Relaxed surfaces of Hf3Tc2Pt (P4/mmm)

Miller indices refer to the conventional cell with roughly a = 3.3 Å, c = 9.7 Å. A slab's termination, or an adsorbate's site, needn't be the most stable one. Unless it was free, the lattice is the bulk crystal's, which may come from another functional.

A (001) slab (3 Hf, 1 Pt and 2 Tc atoms), relaxed in RPBE with the first 3 atoms held:
6
Lattice="3.3285 0 0 0 3.3285 0 0 0 23.0881" pbc="T T F"
Pt 1.664 1.664 6.437
Hf 0 0 7.882
Tc 1.664 1.664 9.476
Hf 0 0 11.075
Tc 1.664 1.664 12.845
Hf 0 0 14.232

A (001) slab with N added as an adsorbate (12 Hf, 1 N, 4 Pt and 8 Tc atoms), relaxed in RPBE with the first 12 atoms held:
25
Lattice="6.657 0 0 0 6.657 0 0 0 23.0881" pbc="T T F"
Pt 1.664 1.664 6.437
Pt 4.993 1.664 6.437
Pt 1.664 4.993 6.437
Pt 4.993 4.993 6.437
Hf 0 0 7.882
Hf 3.329 0 7.882
Hf 0 3.329 7.882
Hf 3.329 3.329 7.882
Tc 1.664 1.664 9.476
Tc 4.993 1.664 9.476
Tc 1.664 4.993 9.476
Tc 4.993 4.993 9.476
Hf 3.341 3.341 11.095
Hf 6.645 3.341 11.095
Hf 3.341 6.645 11.095
Hf 6.645 6.645 11.095
Tc 1.664 1.664 12.642
Tc 4.993 1.664 12.859
Tc 1.664 4.993 12.859
Tc 4.993 4.993 12.893
Hf 0.071 0.071 14.302
Hf 3.257 0.072 14.302
Hf 0.072 3.257 14.302
Hf 3.258 3.258 14.302
N 1.665 1.665 14.859

A (001) slab with O added as an adsorbate (12 Hf, 1 O, 4 Pt and 8 Tc atoms), relaxed in RPBE with the first 12 atoms held:
25
Lattice="6.657 0 0 0 6.657 0 0 0 23.0881" pbc="T T F"
Pt 1.664 1.664 6.437
Pt 4.993 1.664 6.437
Pt 1.664 4.993 6.437
Pt 4.993 4.993 6.437
Hf 0 0 7.882
Hf 3.329 0 7.882
Hf 0 3.329 7.882
Hf 3.329 3.329 7.882
Tc 1.664 1.664 9.476
Tc 4.993 1.664 9.476
Tc 1.664 4.993 9.476
Tc 4.993 4.993 9.476
Hf 3.335 3.335 11.08
Hf 6.651 3.335 11.079
Hf 3.335 6.651 11.079
Hf 6.651 6.651 11.079
Tc 1.664 1.664 12.683
Tc 4.992 1.665 12.862
Tc 1.665 4.992 12.862
Tc 4.994 4.994 12.891
Hf 0.034 0.034 14.267
Hf 3.293 0.036 14.269
Hf 0.036 3.293 14.269
Hf 3.291 3.291 14.271
O 1.676 1.676 14.932

A (001) slab with O added as an adsorbate (12 Hf, 1 O, 4 Pt and 8 Tc atoms), relaxed in RPBE with the first 12 atoms held:
25
Lattice="6.657 0 0 0 6.657 0 0 0 23.0881" pbc="T T F"
Pt 1.664 1.664 6.437
Pt 4.993 1.664 6.437
Pt 1.664 4.993 6.437
Pt 4.993 4.993 6.437
Hf 0 0 7.882
Hf 3.329 0 7.882
Hf 0 3.329 7.882
Hf 3.329 3.329 7.882
Tc 1.664 1.664 9.476
Tc 4.993 1.664 9.476
Tc 1.664 4.993 9.476
Tc 4.993 4.993 9.476
Hf 0 0.01 11.122
Hf 3.329 0.014 11.062
Hf 0 3.318 11.122
Hf 3.329 3.314 11.062
Tc 1.672 1.664 12.848
Tc 4.985 1.664 12.848
Tc 1.678 4.993 12.782
Tc 4.979 4.993 12.782
Hf 3.329 0.021 14.168
Hf 3.329 3.308 14.168
Hf 0 3.487 14.448
Hf 0 6.499 14.448
O 0 4.993 15.773

A (001) slab with H added as an adsorbate (1 H, 12 Hf, 4 Pt and 8 Tc atoms), relaxed in RPBE with the first 12 atoms held:
25
Lattice="6.657 0 0 0 6.657 0 0 0 23.0881" pbc="T T F"
Pt 1.664 1.664 6.437
Pt 4.993 1.664 6.437
Pt 1.664 4.993 6.437
Pt 4.993 4.993 6.437
Hf 0 0 7.882
Hf 3.329 0 7.882
Hf 0 3.329 7.882
Hf 3.329 3.329 7.882
Tc 1.664 1.664 9.476
Tc 4.993 1.664 9.476
Tc 1.664 4.993 9.476
Tc 4.993 4.993 9.476
Hf 3.33 3.33 11.06
Hf 6.656 3.33 11.06
Hf 3.33 6.656 11.06
Hf 6.656 6.656 11.06
Tc 4.993 1.664 12.842
Tc 1.664 4.993 12.842
Tc 4.993 4.993 12.822
Tc 1.664 1.664 12.867
Hf 3.353 3.353 14.224
Hf 6.633 3.353 14.224
Hf 3.353 6.633 14.224
Hf 6.633 6.633 14.224
H 1.664 1.664 14.704

A (001) slab with H added as an adsorbate (1 H, 12 Hf, 4 Pt and 8 Tc atoms), relaxed in RPBE with the first 12 atoms held:
25
Lattice="6.657 0 0 0 6.657 0 0 0 23.0881" pbc="T T F"
Pt 1.664 1.664 6.437
Pt 4.993 1.664 6.437
Pt 1.664 4.993 6.437
Pt 4.993 4.993 6.437
Hf 0 0 7.882
Hf 3.329 0 7.882
Hf 0 3.329 7.882
Hf 3.329 3.329 7.882
Tc 1.664 1.664 9.476
Tc 4.993 1.664 9.476
Tc 1.664 4.993 9.476
Tc 4.993 4.993 9.476
Hf 0 3.335 11.103
Hf 3.329 3.336 11.068
Hf 3.329 6.649 11.068
Hf 0 6.65 11.103
Tc 1.665 1.664 12.809
Tc 4.992 1.664 12.809
Tc 1.656 4.993 12.856
Tc 5.001 4.993 12.856
Hf 3.329 3.343 14.193
Hf 3.329 6.642 14.193
Hf 0 0.112 14.338
Hf 0 3.217 14.338
H 0 1.664 15.742

A (001) slab with H added as an adsorbate (1 H, 12 Hf, 4 Pt and 8 Tc atoms), relaxed in RPBE with the first 12 atoms held:
25
Lattice="6.657 0 0 0 6.657 0 0 0 23.0881" pbc="T T F"
Hf 0 0 6.286
Hf 3.329 0 6.286
Hf 0 3.329 6.286
Hf 3.329 3.329 6.286
Tc 1.664 1.664 7.68
Tc 4.993 1.664 7.68
Tc 1.664 4.993 7.68
Tc 4.993 4.993 7.68
Hf 0 0 9.439
Hf 3.329 0 9.439
Hf 0 3.329 9.439
Hf 3.329 3.329 9.439
Tc 1.664 1.664 11.034
Tc 4.993 1.664 11.026
Tc 1.664 4.993 11.026
Tc 4.993 4.993 11.033
Hf 0.012 0.012 12.653
Hf 3.316 0.012 12.652
Hf 0.012 3.316 12.652
Hf 3.316 3.316 12.652
Pt 4.993 1.665 14.069
Pt 1.665 4.993 14.069
Pt 4.993 4.993 14.079
Pt 1.665 1.665 14.152
H 1.666 1.666 15.768

A (213) slab (24 Hf, 8 Pt and 16 Tc atoms), relaxed in r2SCAN:
48
Lattice="7.3591 0 0 -1.4718 10.6376 0 0 0 24.4335" pbc="T T F"
Hf 1.447 4.062 7.645
Hf 4.348 0.603 7.73
Tc 6.674 2.39 7.737
Pt 3.664 5.923 7.705
Hf 5.81 7.826 7.659
Tc 0.748 9.488 7.775
Hf 5.828 4.656 8.771
Pt 0.624 6.466 8.778
Hf 2.871 8.317 8.798
Hf 1.442 1.209 8.938
Tc 3.629 2.944 8.875
Tc 5.101 10.032 8.894
Hf 5.893 1.85 10.239
Tc 0.741 3.636 10.19
Hf 2.949 5.302 10.205
Pt 5.197 7.2 10.222
Hf 0.029 8.985 10.219
Tc 3.695 0.02 10.262
Tc 5.152 4.265 11.477
Hf -0.001 5.935 11.504
Pt 2.237 7.744 11.476
Hf 4.411 9.592 11.525
Tc 0.733 0.624 11.589
Hf 2.943 2.43 11.561
Tc 2.21 4.875 12.844
Hf 0.001 3.068 12.872
Hf 4.42 6.544 12.908
Hf 1.473 10.201 12.929
Tc 5.15 1.234 12.956
Pt -0.765 8.392 12.958
Hf -0.005 0.196 14.229
Tc 2.202 1.862 14.244
Hf 4.41 3.648 14.195
Tc -0.751 5.478 14.171
Hf 1.443 7.151 14.214
Pt 3.634 8.936 14.211
Hf 1.502 4.29 15.496
Tc 3.73 6.104 15.54
Tc 6.673 2.554 15.559
Hf 5.96 7.819 15.635
Hf 4.475 0.842 15.662
Pt 0.847 9.67 15.656
Tc 3.629 3.109 16.697
Hf 5.955 4.895 16.703
Tc 0.724 6.648 16.659
Pt 5.167 10.213 16.729
Hf 1.497 1.437 16.788
Hf 3.021 8.31 16.775

A (215) slab (27 Hf, 9 Pt and 18 Tc atoms), relaxed in r2SCAN:
54
Lattice="7.3591 0 0 0 12.1581 0 0 0 25.8469" pbc="T T F"
Hf 7.294 6.93 7.702
Tc 5.19 5.404 8.071
Hf 2.897 3.639 8.446
Pt 6.525 9.503 8.429
Hf 4.354 7.831 8.666
Tc 0.766 1.917 8.826
Hf 5.887 0.208 9.009
Tc 2.132 6.179 9.079
Hf 7.319 4.437 9.499
Pt 3.756 10.535 9.541
Tc 5.108 2.674 9.822
Hf 1.473 8.788 9.777
Hf 2.916 0.999 10.094
Tc 6.611 7.066 10.236
Pt 0.698 11.426 10.49
Hf 4.41 5.354 10.634
Tc 2.229 3.572 11.03
Hf 5.872 9.639 10.99
Hf 0.02 1.926 11.327
Tc 3.67 7.963 11.326
Pt 5.177 0.178 11.695
Hf 1.467 6.243 11.772
Hf 2.932 10.534 12.144
Tc 6.626 4.448 12.209
Hf 4.41 2.815 12.534
Tc 0.743 8.898 12.457
Pt 2.208 1.048 12.923
Hf 5.887 7.127 12.923
Hf 0.005 11.439 13.313
Tc 3.672 5.356 13.39
Tc 5.148 9.806 13.637
Hf 1.483 3.72 13.703
Hf 2.949 8.011 14.075
Pt 6.597 1.918 14.151
Hf 4.396 0.17 14.52
Tc 0.746 6.291 14.521
Tc 2.186 10.682 14.817
Hf 5.903 4.615 14.857
Hf 0.005 8.9 15.213
Pt 3.718 2.828 15.357
Tc 5.164 7.188 15.611
Hf 1.499 1.097 15.753
Tc 6.667 11.58 16.025
Hf 2.943 5.466 16.07
Pt 0.66 3.719 16.306
Hf 4.456 9.817 16.348
Hf 5.888 1.888 16.838
Tc 2.284 8.075 16.767
Tc 3.649 0.179 17.02
Hf 0.062 6.423 17.181
Pt 5.25 4.751 17.418
Hf 1.518 10.615 17.401
Tc 6.585 8.849 17.776
Hf 4.481 7.324 18.145

A (104) slab (36 Hf, 12 Pt and 24 Tc atoms), relaxed in r2SCAN:
72
Lattice="6.5822 0 0 0 16.339 0 0 0 26.6963" pbc="T T F"
Pt 1.646 1.828 7.685
Hf 0.015 4.018 7.988
Hf 3.276 4.018 7.988
Tc 1.646 6.14 8.305
Tc 4.937 6.135 8.28
Hf 3.292 8.329 8.594
Hf 6.581 8.329 8.594
Tc 1.646 10.649 8.933
Tc 4.937 10.645 8.929
Hf 0 12.82 9.012
Hf 3.291 12.82 9.012
Pt 1.646 15.129 9.493
Pt 4.937 15.163 9.538
Hf 3.304 1.171 9.734
Hf 6.57 1.171 9.734
Tc 4.937 3.448 10.059
Tc 1.646 3.493 10.123
Hf 3.293 5.74 10.547
Hf 6.581 5.74 10.547
Tc 1.646 8.025 10.854
Tc 4.937 8.028 10.855
Hf 0.001 10.265 11.038
Hf 3.29 10.265 11.038
Pt 1.646 12.609 11.303
Pt 4.937 12.593 11.316
Hf 0.002 14.937 11.699
Hf 3.289 14.937 11.699
Tc 1.646 0.818 11.959
Tc 4.937 0.818 11.983
Hf 0.001 3.066 12.39
Hf 3.29 3.066 12.39
Tc 1.646 5.384 12.817
Tc 4.937 5.377 12.811
Hf 3.293 7.595 13.046
Hf 6.581 7.595 13.046
Pt 1.646 9.919 13.347
Pt 4.937 9.93 13.35
Hf 0.001 12.254 13.651
Hf 3.29 12.254 13.651
Tc 1.646 14.472 13.886
Tc 4.937 14.465 13.879
Hf 3.292 0.444 14.306
Hf 6.581 0.444 14.306
Tc 1.646 2.692 14.713
Tc 4.937 2.692 14.737
Hf 3.293 4.912 14.997
Hf 6.58 4.912 14.997
Pt 4.937 7.24 15.393
Pt 1.646 7.256 15.381
Hf 3.292 9.584 15.659
Hf 6.581 9.584 15.659
Tc 1.646 11.821 15.841
Tc 4.937 11.824 15.843
Hf 0.002 14.109 16.149
Hf 3.289 14.109 16.149
Tc 4.937 0.017 16.573
Tc 1.646 0.062 16.637
Hf 0.013 2.339 16.963
Hf 3.279 2.339 16.963
Pt 1.646 4.686 17.158
Pt 4.937 4.72 17.204
Hf 0 7.029 17.685
Hf 3.291 7.029 17.685
Tc 1.646 9.204 17.767
Tc 4.937 9.2 17.763
Hf 0.001 11.52 18.102
Hf 3.29 11.52 18.102
Tc 1.646 13.714 18.416
Tc 4.937 13.709 18.391
Hf 3.306 15.831 18.708
Hf 6.567 15.831 18.708
Pt 4.937 1.682 19.011

A (214) slab (54 Hf, 18 Pt and 36 Tc atoms), relaxed in r2SCAN:
108
Lattice="11.7042 0 0 -3.7017 14.2451 0 0 0 26.3169" pbc="T T F"
Pt 8.486 0.091 7.773
Hf 6.265 1.708 7.879
Hf 4.404 8.784 7.919
Tc 4.189 3.385 8.136
Tc 2.361 10.426 8.131
Hf 1.874 5.108 8.326
Hf 0.031 12.238 8.32
Tc -2.18 13.865 8.538
Hf 10.943 1.335 8.59
Tc -0.343 6.74 8.563
Hf 9.156 8.504 8.639
Pt 8.576 2.963 8.901
Pt 6.736 10.011 8.882
Hf 4.467 11.836 8.917
Hf 6.3 4.721 8.96
Tc 4.076 6.441 9.226
Tc 2.206 13.541 9.186
Hf 3.68 0.996 9.453
Hf 1.825 8.11 9.47
Tc 1.371 2.683 9.601
Tc -0.474 9.802 9.616
Hf -0.823 4.391 9.679
Hf -2.673 11.528 9.679
Pt 8.596 6.108 9.969
Pt 6.775 13.181 9.965
Hf 6.283 7.711 10.221
Hf 8.133 0.618 10.275
Tc 5.953 2.319 10.449
Tc 4.102 9.428 10.458
Hf 3.716 4.009 10.678
Hf 1.878 11.129 10.666
Tc 1.404 5.666 10.904
Tc -0.447 12.792 10.895
Hf 1.088 0.26 11.036
Hf -0.761 7.372 11.06
Pt 10.499 1.951 11.232
Pt 8.657 9.091 11.25
Hf 8.158 3.652 11.494
Hf 6.305 10.757 11.476
Tc 5.994 5.352 11.643
Tc 4.143 12.478 11.63
Hf 3.692 7.045 11.939
Hf 1.831 14.161 11.924
Tc 3.244 1.596 12.16
Tc 1.391 8.723 12.177
Hf 1.079 3.322 12.275
Hf -0.767 10.447 12.282
Pt -1.227 4.959 12.476
Pt -3.076 12.085 12.468
Hf 8.177 6.694 12.732
Hf 6.327 13.809 12.726
Tc 7.852 1.287 12.915
Tc 6.006 8.398 12.896
Hf 5.553 2.964 13.158
Hf 3.702 10.086 13.158
Tc 3.253 4.641 13.402
Tc 1.397 11.775 13.421
Hf 1.076 6.363 13.591
Hf -0.774 13.478 13.585
Pt 0.628 0.968 13.841
Pt -1.225 8.087 13.849
Hf 10.026 2.605 14.042
Hf 8.17 9.725 14.035
Tc 6.013 11.449 14.14
Tc 7.861 4.331 14.157
Hf 5.573 6.011 14.393
Hf 3.712 13.127 14.378
Tc 5.111 0.575 14.674
Tc 3.26 7.695 14.687
Hf 2.947 2.275 14.822
Hf 1.098 9.415 14.841
Pt 0.606 3.976 15.085
Pt -1.253 11.081 15.067
Hf 10.017 5.667 15.28
Hf 8.164 12.8 15.257
Tc 9.701 0.261 15.413
Tc 7.85 7.381 15.422
Hf 7.389 1.918 15.639
Hf 5.525 9.043 15.651
Tc 5.152 3.608 15.868
Tc 3.302 10.744 15.859
Hf 2.972 5.309 16.042
Hf 1.12 12.461 16.096
Pt -1.192 14.064 16.348
Pt 0.628 6.991 16.352
Hf 0.224 1.536 16.638
Hf -1.628 8.644 16.638
Tc 9.734 3.244 16.716
Tc 7.878 10.37 16.701
Hf 5.579 12.062 16.847
Hf 7.425 4.931 16.863
Tc 5.198 6.631 17.131
Tc 3.327 13.731 17.091
Hf 4.805 1.207 17.356
Pt 2.529 2.964 17.416
Hf 2.937 8.336 17.4
Pt 0.668 10.161 17.435
Hf 0.162 4.592 17.727
Hf -1.752 11.668 17.678
Tc 9.584 6.307 17.779
Tc 7.746 13.432 17.754
Hf 9.231 0.819 17.991
Hf 7.372 7.935 17.997
Tc 6.916 2.543 18.181
Tc 5.043 9.746 18.186
Hf 4.84 4.219 18.438
Hf 2.999 11.388 18.398
Pt 2.619 5.836 18.544

A (212) slab (48 Hf, 16 Pt and 32 Tc atoms), relaxed in r2SCAN:
96
Lattice="10.2222 0 0 -2.1192 14.5648 0 0 0 26.265" pbc="T T F"
Hf -2.007 14.455 7.776
Tc 1.003 5.243 7.988
Tc -0.023 12.489 7.999
Hf 2.935 3.437 8.069
Hf 1.936 10.656 8.121
Pt 5.061 1.468 8.37
Pt 4.058 8.756 8.395
Hf 5.107 14.137 8.527
Hf 6.22 6.914 8.555
Tc 8.16 4.953 8.843
Tc 7.063 12.321 8.778
Hf 0 3.021 8.999
Hf -1.072 10.283 8.991
Tc 1.998 1.082 9.154
Tc 0.943 8.396 9.19
Hf 2.951 6.434 9.299
Hf 1.894 13.699 9.3
Pt 5.042 4.566 9.529
Pt 3.991 11.823 9.578
Hf 7.163 2.622 9.723
Hf 6.125 9.881 9.799
Tc 9.166 0.61 10.069
Tc 8.078 7.924 10.083
Hf -0.002 5.973 10.333
Hf -1.032 13.197 10.414
Tc 2.089 4.011 10.546
Tc 1.036 11.287 10.583
Hf 4.052 2.066 10.78
Hf 2.991 9.341 10.802
Pt 6.218 0.14 11.046
Pt 5.159 7.402 11.031
Hf 7.238 5.493 11.245
Hf 6.169 12.795 11.274
Tc 9.173 3.557 11.5
Tc 8.121 10.845 11.518
Hf 1.062 1.645 11.749
Hf 0.002 8.927 11.736
Tc 2.122 6.994 11.913
Tc 1.065 14.276 11.931
Hf 4.064 5.05 12.164
Hf 3.002 12.335 12.192
Pt 6.167 3.1 12.337
Pt 5.118 10.397 12.37
Hf 8.279 1.222 12.643
Hf 7.22 8.492 12.632
Tc 9.17 6.554 12.915
Tc 8.111 13.833 12.933
Hf 1.052 4.629 13.102
Hf 0.007 11.886 13.163
Tc 3.171 2.682 13.332
Tc 2.112 9.961 13.35
Hf 5.122 0.728 13.622
Hf 4.062 8.023 13.633
Pt 6.164 6.118 13.895
Pt 5.115 13.415 13.928
Hf 8.28 4.18 14.073
Hf 7.218 11.465 14.101
Tc -0.005 2.239 14.334
Tc -1.063 9.52 14.352
Hf 2.117 0.305 14.516
Hf 1.057 7.588 14.529
Tc 3.161 5.67 14.747
Tc 2.109 12.958 14.765
Hf 5.113 3.72 14.991
Hf 4.044 11.022 15.02
Pt 7.183 1.81 15.219
Pt 6.123 9.112 15.234
Hf 8.291 7.173 15.463
Hf 7.23 14.449 15.485
Tc 0.024 5.227 15.682
Tc -1.029 12.503 15.719
Hf 2.092 3.317 15.851
Hf 1.062 10.542 15.932
Tc 4.235 1.34 16.196
Tc 3.204 8.591 16.182
Hf 5.156 6.633 16.466
Hf 4.119 13.893 16.542
Pt 7.291 4.691 16.687
Pt 6.24 11.949 16.736
Hf 9.388 2.816 16.965
Hf 8.331 10.081 16.966
Tc 1.181 0.868 17.111
Tc 0.117 8.119 17.075
Hf 2.132 6.232 17.274
Hf 1.06 13.494 17.266
Tc 3.122 11.562 17.422
Tc 4.219 4.194 17.487
Hf 6.175 2.378 17.738
Hf 5.062 9.6 17.71
Pt 8.34 0.482 17.895
Pt 7.223 7.759 17.87
Hf 9.346 5.858 18.144
Hf -1.875 13.077 18.196
Tc 1.082 4.026 18.266
Tc 0.056 11.272 18.277
Hf 3.066 2.059 18.489

A (104) slab (18 Hf, 6 Pt and 12 Tc atoms), relaxed in r2SCAN with the first 14 atoms held:
36
Lattice="3.2911 0 0 0 16.339 0 0 0 26.3129" pbc="T T F"
Hf 0 10.252 11.015
Pt 1.646 12.576 11.399
Hf 0 14.9 11.782
Tc 1.646 0.774 12.014
Hf 0 3.081 12.373
Tc 1.646 5.388 12.733
Hf 0 7.6 12.965
Pt 1.646 9.924 13.348
Hf 0 12.249 13.732
Tc 1.646 14.461 13.963
Hf 0 0.429 14.323
Tc 1.646 2.736 14.682
Hf 0 4.949 14.914
Pt 1.646 7.273 15.298
Pt 1.646 1.777 7.685
Hf 0 3.96 7.942
Tc 1.646 6.136 8.237
Hf 0 8.329 8.547
Tc 1.646 10.663 8.93
Hf 0 12.828 9.063
Pt 1.646 15.104 9.578
Hf 0 1.122 9.754
Tc 1.646 3.462 10.094
Hf 0 5.724 10.475
Tc 1.646 8.022 10.797
Hf 0 9.579 15.655
Tc 1.646 11.817 15.891
Hf 0 14.12 16.205
Tc 1.646 0.107 16.672
Hf 0 2.385 16.919
Pt 1.646 4.727 17.103
Hf 0 7.018 17.634
Tc 1.646 9.177 17.745
Hf 0 11.508 18.129
Tc 1.646 13.747 18.435
Hf 0 15.836 18.724

A (102) slab (30 Hf, 10 Pt and 20 Tc atoms), relaxed in r2SCAN:
60
Lattice="3.2911 0 0 0 23.4083 0 0 0 28.6067" pbc="T T F"
Hf 0 23.094 7.651
Tc 1.646 21.087 8.089
Tc 1.646 9.298 8.182
Hf 0 7.264 8.449
Hf 0 18.889 8.494
Pt 1.646 4.933 8.985
Pt 1.646 16.62 9.035
Hf 0 2.629 9.208
Hf 0 14.269 9.253
Tc 1.646 0.457 9.716
Tc 1.646 12.233 9.828
Hf 0 9.875 10.219
Hf 0 21.513 10.325
Tc 1.646 7.603 10.678
Tc 1.646 19.281 10.698
Hf 0 5.42 11.123
Hf 0 17.08 11.169
Pt 1.646 3.045 11.5
Pt 1.646 14.775 11.547
Hf 0 0.773 11.998
Hf 0 12.484 11.98
Tc 1.646 10.314 12.533
Tc 1.646 22.027 12.545
Hf 0 8.022 12.93
Hf 0 19.687 12.997
Tc 1.646 5.696 13.356
Tc 1.646 17.406 13.381
Hf 0 3.544 13.86
Hf 0 15.232 13.898
Pt 1.646 1.225 14.303
Pt 1.646 12.929 14.303
Hf 0 10.627 14.708
Hf 0 22.314 14.747
Tc 1.646 8.453 15.225
Tc 1.646 20.162 15.251
Hf 0 6.172 15.609
Hf 0 17.836 15.676
Tc 1.646 3.831 16.062
Tc 1.646 15.544 16.074
Hf 0 1.677 16.609
Hf 0 13.374 16.626
Pt 1.646 11.083 17.06
Pt 1.646 22.813 17.107
Hf 0 8.779 17.438
Hf 0 20.438 17.484
Tc 1.646 6.578 17.909
Tc 1.646 18.255 17.929
Hf 0 4.346 18.281
Hf 0 15.983 18.388
Tc 1.646 13.626 18.778
Tc 1.646 1.993 18.891
Hf 0 11.589 19.353
Hf 0 23.229 19.399
Pt 1.646 9.238 19.572
Pt 1.646 20.925 19.622
Hf 0 6.969 20.113
Hf 0 18.594 20.158
Tc 1.646 16.56 20.425
Tc 1.646 4.772 20.518
Hf 0 2.764 20.955

A (214) slab (27 Hf, 9 Pt and 18 Tc atoms), relaxed in r2SCAN with the first 20 atoms held:
54
Lattice="7.3591 0 0 2.9436 11.328 0 0 0 26.0696" pbc="T T F"
Hf 7.359 1.131 11.025
Pt 8.095 10.636 11.272
Hf 5.887 8.813 11.52
Tc 3.68 7.152 11.669
Hf 1.472 5.354 11.901
Tc 6.623 3.557 12.133
Hf 4.415 1.895 12.282
Pt 2.208 0.073 12.53
Hf 2.944 9.578 12.777
Tc 8.095 7.917 12.927
Hf 5.887 6.119 13.158
Tc 3.68 4.322 13.39
Hf 1.472 2.66 13.54
Pt 6.623 0.838 13.787
Hf 7.359 10.343 14.034
Tc 5.151 8.682 14.184
Hf 2.944 6.884 14.416
Tc 8.095 5.087 14.648
Hf 5.887 3.425 14.797
Pt 3.68 1.603 15.045
Pt 9.411 8.26 7.778
Hf 7.297 6.51 7.876
Tc 5.153 4.908 8.116
Hf 2.885 3.096 8.315
Tc 0.761 1.365 8.531
Hf 8.821 10.931 8.602
Hf 4.381 7.322 8.931
Pt 6.655 9.055 8.923
Tc 2.17 5.554 9.182
Hf 7.324 3.82 9.43
Tc 5.106 2.01 9.607
Hf 2.905 0.317 9.717
Pt 3.662 9.893 9.999
Hf 8.817 8.042 10.285
Tc 6.621 6.357 10.444
Hf 4.416 4.622 10.654
Tc 2.218 2.792 10.887
Hf 4.398 11.122 15.279
Tc 9.549 9.452 15.433
Hf 7.359 7.617 15.652
Tc 5.161 5.882 15.853
Hf 2.94 4.21 16.08
Pt 0.805 2.388 16.314
Hf 5.95 0.609 16.62
Tc 6.675 10.246 16.71
Hf 4.465 8.43 16.878
Tc 2.269 6.66 17.099
Hf 7.39 4.93 17.344
Pt 5.058 3.194 17.411
Hf 2.997 1.254 17.676
Tc 3.667 10.882 17.764
Hf 8.892 9.137 17.991
Tc 6.582 7.275 18.185
Hf 4.469 5.74 18.394

A (001) slab with Hf beyond the crystal's formula (4 Hf, 1 Pt and 2 Tc atoms), relaxed in r2SCAN:
7
Lattice="3.2911 0 0 0 3.2911 0 0 0 24.6779" pbc="T T F"
Hf 0 0 7.599
Tc 1.646 1.646 9.047
Hf 0 0 10.671
Pt 1.646 1.646 12.339
Hf 0 0 14.007
Tc 1.646 1.646 15.631
Hf 0 0 17.079

A (001) slab with HfPt2 beyond the crystal's formula (4 Hf, 3 Pt and 2 Tc atoms), relaxed in r2SCAN:
9
Lattice="3.2911 0 0 0 3.2911 0 0 0 27.9899" pbc="T T F"
Pt 1.646 1.646 7.782
Hf 0 0 9.162
Tc 1.646 1.646 10.814
Hf 0 0 12.317
Pt 1.646 1.646 13.995
Hf 0 0 15.673
Tc 1.646 1.646 17.176
Hf 0 0 18.828
Pt 1.646 1.646 20.208
